Relaxed structures from a DFT study of these cases:
- Ti vacancy in Ti5Si3 (P63/mcm)
- interstitial Si in Ti5Si3 (P63/mcm)
- interstitial Ti in Ti5Si3 (P63/mcm)
- Si on Ti's site in Ti5Si3 (P63/mcm)
- Ti on Si's site in Ti5Si3 (P63/mcm)
- Si vacancy in Ti5Si3 (P63/mcm)

They can include metastable forms and reference structures, such as a clean host or a free molecule. Learned potentials proposed many of the starting structures, and made any amorphous part.

A periodic cell (Si73Ti119), relaxed in r2SCAN:
192
Lattice="14.8872 0 0 -7.4436 12.8927 0 0 0 15.3462" pbc="T T T"
Ti 11.167 2.147 0.001
Ti 0 4.289 0.006
Ti 7.439 4.298 0.004
Ti -0.005 8.595 0.004
Ti 7.443 8.603 0.006
Ti 3.723 10.745 0.001
Si 2.968 0 1.118
Ti 5.586 0 1.315
Si 10.347 0 1.28
Ti 12.987 0 1.26
Ti 0.942 1.578 1.288
Ti 8.371 1.617 1.28
Si 5.981 2.53 1.295
Si 13.436 2.51 1.283
Si 2.264 3.911 1.281
Si 9.708 3.922 1.281
Ti -2.784 4.823 1.279
Ti 4.65 4.839 1.278
Si -0.802 6.441 1.284
Ti 1.862 6.44 1.285
Si 6.641 6.452 1.284
Ti 9.306 6.452 1.285
Ti -2.794 8.054 1.278
Ti 4.66 8.069 1.279
Si -5.179 8.982 1.281
Si 2.265 8.97 1.281
Si -1.463 10.363 1.295
Si 5.992 10.382 1.283
Ti -6.502 11.315 1.288
Ti 0.927 11.276 1.28
Ti 3.712 2.093 2.549
Ti -3.732 10.8 2.549
Ti 11.168 2.146 2.558
Ti 0.006 4.278 2.56
Ti 7.446 4.303 2.56
Ti 0.002 8.59 2.56
Ti 7.45 8.615 2.56
Ti 3.724 10.747 2.558
Si 4.579 0 3.845
Ti 9.307 0 3.837
Si 11.97 0 3.838
Ti -0.903 1.577 3.837
Ti 6.526 1.614 3.839
Si 1.481 2.539 3.832
Si 8.907 2.531 3.837
Si -2.256 3.906 3.837
Si 5.174 3.902 3.833
Ti 2.789 4.828 3.838
Ti 10.24 4.837 3.837
Ti -1.865 6.446 3.836
Si 0.801 6.44 3.837
Ti 5.578 6.447 3.836
Si 8.245 6.453 3.837
Ti -4.654 8.064 3.838
Ti 2.797 8.056 3.837
Si -2.27 8.991 3.833
Si 5.188 8.987 3.837
Si -5.962 10.353 3.832
Si 1.464 10.362 3.837
Ti -0.918 11.279 3.839
Ti 6.54 11.316 3.837
Si 1.782 0 3.921
Ti 3.715 2.104 5.124
Ti 11.168 2.146 5.116
Ti 0.008 4.276 5.113
Ti 7.445 4.302 5.113
Ti 0.001 8.591 5.113
Ti 7.452 8.616 5.113
Ti 3.724 10.747 5.116
Ti -3.729 10.788 5.124
Ti 5.588 0 6.366
Si 10.346 0 6.393
Ti 12.985 0 6.417
Ti 0.942 1.581 6.384
Ti 8.371 1.617 6.394
Si 5.982 2.53 6.384
Si 13.436 2.51 6.39
Si 2.264 3.912 6.394
Si 9.708 3.923 6.393
Ti -2.784 4.824 6.394
Ti 4.65 4.838 6.392
Si -0.802 6.441 6.388
Ti 1.862 6.44 6.389
Si 6.641 6.452 6.388
Ti 9.306 6.452 6.389
Ti -2.794 8.054 6.392
Ti 4.66 8.069 6.394
Si -5.18 8.981 6.394
Si 2.264 8.97 6.393
Si -1.462 10.363 6.384
Si 5.992 10.382 6.39
Ti -6.501 11.312 6.384
Ti 0.928 11.275 6.394
Si 2.967 0 6.535
Ti 11.167 2.147 7.672
Ti 3.725 2.175 7.676
Ti -0.001 4.29 7.668
Ti 7.44 4.3 7.669
Ti -0.003 8.593 7.669
Ti 7.442 8.602 7.668
Ti -3.719 10.717 7.676
Ti 3.723 10.746 7.672
Si 4.507 0 8.909
Si 1.457 2.527 8.947
Ti -1.859 6.443 8.948
Si 0.805 6.444 8.948
Ti 5.585 6.449 8.948
Si 8.248 6.448 8.948
Si -5.986 10.366 8.947
Ti 1.853 0 8.984
Ti 9.302 0 8.952
Si 11.968 0 8.963
Ti 6.508 1.611 8.953
Ti 13.955 1.612 8.951
Si 8.899 2.526 8.95
Si -2.263 3.919 8.953
Si 5.183 3.925 8.958
Ti 2.793 4.835 8.951
Ti 10.234 4.834 8.951
Ti -4.651 8.058 8.951
Ti 2.79 8.059 8.951
Si -2.261 8.968 8.958
Si 5.18 8.974 8.953
Si 1.455 10.366 8.95
Ti -0.936 11.282 8.953
Ti 6.511 11.281 8.951
Ti 3.723 2.145 10.231
Ti 11.163 2.15 10.232
Ti 0 4.296 10.229
Ti 7.445 4.3 10.23
Ti 0.001 8.593 10.23
Ti 7.444 8.596 10.229
Ti -3.721 10.748 10.231
Ti 3.719 10.743 10.232
Si 2.912 0 11.506
Ti 5.578 0 11.51
Si 10.36 0 11.51
Ti 13.027 0 11.51
Ti 0.93 1.614 11.509
Ti 8.373 1.612 11.51
Si -1.459 2.527 11.511
Si 5.984 2.527 11.511
Si 2.264 3.92 11.51
Si 9.706 3.922 11.51
Ti -2.791 4.833 11.51
Ti 4.653 4.838 11.509
Si -0.805 6.444 11.509
Ti 1.859 6.446 11.51
Si 6.639 6.449 11.509
Ti 9.303 6.447 11.51
Ti -2.791 8.055 11.509
Ti 4.653 8.06 11.51
Si -5.179 8.972 11.51
Si 2.262 8.971 11.51
Si -1.459 10.366 11.511
Si 5.984 10.366 11.511
Ti 0.93 11.28 11.51
Ti 8.374 11.278 11.509
Ti 3.722 2.142 12.786
Ti 11.162 2.15 12.788
Ti 0.001 4.297 12.79
Ti 7.446 4.301 12.79
Ti 0.002 8.592 12.79
Ti 7.445 8.596 12.79
Ti 3.719 10.743 12.788
Ti -3.722 10.75 12.786
Ti 1.852 0 14.025
Si 4.505 0 14.116
Ti 9.302 0 14.068
Si 11.968 0 14.058
Ti -0.932 1.611 14.07
Ti 6.507 1.61 14.068
Si 1.458 2.526 14.072
Si 8.899 2.526 14.07
Si -2.263 3.918 14.066
Si 5.183 3.926 14.057
Ti 2.793 4.836 14.068
Ti 10.234 4.833 14.069
Ti -1.859 6.443 14.07
Si 0.805 6.445 14.073
Ti 5.584 6.45 14.07
Si 8.248 6.448 14.073
Ti -4.65 8.057 14.068
Ti 2.79 8.059 14.069
Si -2.261 8.967 14.057
Si 5.181 8.974 14.066
Si -5.986 10.366 14.072
Si 1.455 10.367 14.07
Ti -0.937 11.282 14.068
Ti 6.512 11.282 14.07
Ti 3.727 2.18 15.342
Ti -3.716 10.712 15.342
